Relaxed structures: Fm-3m Au(111) on I4/mcm Ta2Si(112)

6 cells of Au(111) on 1 of Ta2Si(112), with [1-21] along [11-1]; the film is strained by −0.1% and −0.2% in the plane and +0.3% along its normal. The learned potential PET-MAD placed the film on the substrate, for up to three pairs of terminations. DFT then relaxed up to 6 Å on each side of the interface, with the rest of the substrate held and the rest of the film rigid, and the same atoms of each slab alone.

The interface (Au30Si12Ta24), relaxed in r2SCAN+rVV10:
66
Lattice="5.0281 0 0 0 8.7009 0 0 0 38.4" pbc="T T F"
Ta 1.909 6.529 7.615
Si 3.269 4.323 7.75
Si 3.271 0.028 7.751
Ta 0.795 0.766 8.126
Ta 0.794 3.595 8.126
Ta 4.459 6.526 8.721
Ta 3.132 2.177 9.296
Si 4.379 0.017 10.142
Si 4.38 4.337 10.143
Ta 1.904 5.105 10.124
Ta 1.904 7.948 10.117
Ta 0.715 2.176 10.822
Ta 4.342 6.527 11.617
Si 0.62 0.006 12.287
Ta 3.139 0.798 12.3
Ta 3.139 3.55 12.298
Si 0.619 4.347 12.289
Ta 1.888 6.526 12.991
Ta 0.585 2.175 13.746
Si 1.877 4.359 14.469
Ta 4.391 5.104 14.464
Ta 4.391 7.947 14.463
Si 1.877 8.692 14.469
Ta 3.158 2.175 15.168
Ta 1.81 6.525 15.959
Ta 0.582 0.742 16.632
Ta 0.582 3.608 16.632
Si 3.123 4.376 16.662
Si 3.123 8.675 16.662
Ta 4.408 6.526 17.452
Ta 3.169 2.175 18.057
Ta 1.808 5.111 18.813
Ta 1.809 7.94 18.813
Si 4.329 4.395 18.989
Si 4.33 8.656 18.989
Ta 0.694 2.175 19.11
Au 3.142 2.179 20.966
Au 0.905 6.528 21.159
Au 0.764 0.647 21.319
Au 0.762 3.708 21.317
Au 3.346 5.102 21.251
Au 3.346 7.958 21.252
Au 2.441 0.738 23.642
Au 4.91 2.177 23.57
Au 2.44 3.616 23.641
Au 4.955 5.098 23.655
Au 2.445 6.528 23.653
Au 4.955 7.956 23.655
Au 4.11 0.726 26.008
Au 1.596 2.176 26.008
Au 4.11 3.626 26.008
Au 1.596 5.076 26.008
Au 4.11 6.527 26.008
Au 1.596 7.977 26.008
Au 0.76 0.721 28.386
Au 3.274 2.171 28.386
Au 0.76 3.622 28.386
Au 3.274 5.072 28.386
Au 0.76 6.522 28.386
Au 3.274 7.972 28.386
Au 2.437 0.722 30.821
Au 4.951 2.172 30.821
Au 2.437 3.622 30.821
Au 4.951 5.072 30.821
Au 2.437 6.523 30.821
Au 4.951 7.973 30.821

The strained slab of Fm-3m Au(111) alone (Au30), relaxed in r2SCAN+rVV10:
30
Lattice="5.0281 0 0 0 8.7009 0 0 0 23.04" pbc="T T F"
Au 0.689 0.728 6.787
Au 3.203 2.179 6.787
Au 0.689 3.629 6.787
Au 3.203 5.079 6.786
Au 0.69 6.529 6.786
Au 3.204 7.979 6.786
Au 2.375 0.725 9.169
Au 4.889 2.175 9.169
Au 2.375 3.626 9.169
Au 4.888 5.076 9.169
Au 2.374 6.526 9.169
Au 4.889 7.976 9.169
Au 4.047 0.723 11.528
Au 1.533 2.173 11.528
Au 4.047 3.623 11.528
Au 1.533 5.073 11.528
Au 4.047 6.523 11.528
Au 1.533 7.973 11.528
Au 0.696 0.718 13.906
Au 3.211 2.168 13.906
Au 0.696 3.618 13.906
Au 3.211 5.068 13.906
Au 0.696 6.518 13.906
Au 3.211 7.968 13.906
Au 2.374 0.719 16.341
Au 4.888 2.169 16.341
Au 2.374 3.619 16.341
Au 4.888 5.069 16.341
Au 2.374 6.519 16.341
Au 4.888 7.969 16.341

The interface (Au30Si12Ta24), relaxed in r2SCAN+rVV10:
66
Lattice="5.0281 0 0 0 8.7009 0 0 0 38.4" pbc="T T F"
Si 3.297 4.392 7.479
Si 3.303 8.662 7.476
Ta 0.777 0.84 7.747
Ta 0.773 3.519 7.745
Ta 4.55 6.526 8.371
Ta 3.156 2.176 8.913
Si 4.384 0.031 9.737
Si 4.383 4.323 9.738
Ta 1.884 5.106 9.7
Ta 1.885 7.946 9.696
Ta 0.73 2.176 10.456
Ta 4.336 6.528 11.172
Ta 3.139 0.787 11.883
Ta 3.138 3.562 11.88
Si 0.62 4.359 11.882
Si 0.622 8.694 11.882
Ta 1.888 6.526 12.579
Ta 0.585 2.175 13.334
Si 1.868 0 14.047
Si 1.868 4.351 14.047
Ta 4.382 5.104 14.047
Ta 4.382 7.948 14.047
Ta 3.163 2.183 14.762
Ta 1.837 6.524 15.534
Ta 0.587 0.749 16.202
Si 3.126 8.66 16.233
Ta 0.595 3.618 16.251
Si 3.125 4.387 16.267
Ta 4.444 6.536 17.008
Ta 3.031 2.138 17.587
Ta 1.829 8.015 18.421
Si 4.338 0.027 18.483
Si 4.324 4.315 18.462
Ta 1.835 5.129 18.46
Ta 0.63 2.159 19.003
Ta 4.103 6.473 19.85
Au 3.064 2.884 20.23
Au 3.725 0.28 20.985
Au 0.565 4.224 20.969
Au 1.472 7.204 21.061
Au 1.147 1.39 21.586
Au 3.051 5.003 21.859
Au 4.36 7.149 23.072
Au 4.393 1.219 23.756
Au 2.078 2.835 23.787
Au 4.619 4.073 23.815
Au 1.89 8.577 23.819
Au 1.703 5.849 23.959
Au 2.709 1.343 26.182
Au 0.195 2.793 26.182
Au 2.709 4.244 26.182
Au 0.195 5.694 26.182
Au 2.709 7.144 26.182
Au 0.195 8.594 26.182
Au 1.032 1.339 28.56
Au 3.546 2.789 28.56
Au 1.032 4.239 28.56
Au 3.546 5.689 28.56
Au 1.032 7.139 28.56
Au 3.546 8.589 28.56
Au 4.382 1.339 30.996
Au 1.868 2.789 30.996
Au 4.382 4.24 30.996
Au 1.868 5.69 30.996
Au 4.382 7.14 30.996
Au 1.868 8.59 30.996

The interface (Au30Si12Ta24), relaxed in r2SCAN+rVV10:
66
Lattice="5.0281 0 0 0 8.7009 0 0 0 38.4" pbc="T T F"
Ta 3.065 2.181 7.346
Ta 1.736 6.527 8.189
Si 3.229 4.441 8.375
Si 3.228 8.615 8.364
Ta 0.721 0.779 8.576
Ta 0.725 3.577 8.566
Ta 4.421 6.53 9.367
Ta 3.086 2.178 9.99
Si 4.394 0.029 10.71
Si 4.398 4.324 10.708
Ta 1.909 5.104 10.719
Ta 1.908 7.946 10.713
Ta 0.688 2.175 11.394
Ta 4.328 6.526 12.22
Si 0.604 0 12.883
Ta 3.118 0.753 12.883
Ta 3.118 3.597 12.883
Si 0.604 4.351 12.883
Ta 1.888 6.526 13.596
Ta 0.585 2.175 14.351
Si 1.866 4.357 15.067
Ta 4.378 5.109 15.08
Ta 4.378 7.943 15.08
Si 1.866 8.695 15.067
Ta 3.144 2.176 15.754
Ta 1.791 6.526 16.543
Ta 0.62 0.746 17.232
Ta 0.62 3.606 17.233
Si 3.142 4.354 17.235
Si 3.141 8.699 17.235
Ta 4.353 6.526 18.073
Ta 3.011 2.176 18.631
Ta 1.799 5.159 19.283
Ta 1.798 7.896 19.284
Si 4.297 0.018 19.507
Si 4.298 4.334 19.509
Au 0.608 2.176 19.918
Au 2.747 0.809 21.449
Au 2.744 3.553 21.451
Au 0.258 5.041 21.643
Au 2.751 6.531 21.599
Au 0.26 8.029 21.646
Au 3.677 2.183 23.808
Au 1.138 0.784 23.895
Au 1.137 3.584 23.894
Au 3.605 5.051 23.916
Au 3.604 8.016 23.915
Au 1.082 6.534 23.957
Au 4.452 0.733 26.269
Au 1.938 2.183 26.269
Au 4.452 3.633 26.269
Au 1.938 5.083 26.269
Au 4.452 6.534 26.269
Au 1.938 7.984 26.269
Au 2.775 0.728 28.647
Au 0.261 2.178 28.647
Au 2.775 3.628 28.647
Au 0.261 5.079 28.647
Au 2.775 6.529 28.647
Au 0.261 7.979 28.647
Au 1.097 0.729 31.083
Au 3.611 2.179 31.083
Au 1.097 3.629 31.083
Au 3.611 5.079 31.083
Au 1.097 6.529 31.083
Au 3.611 7.98 31.083
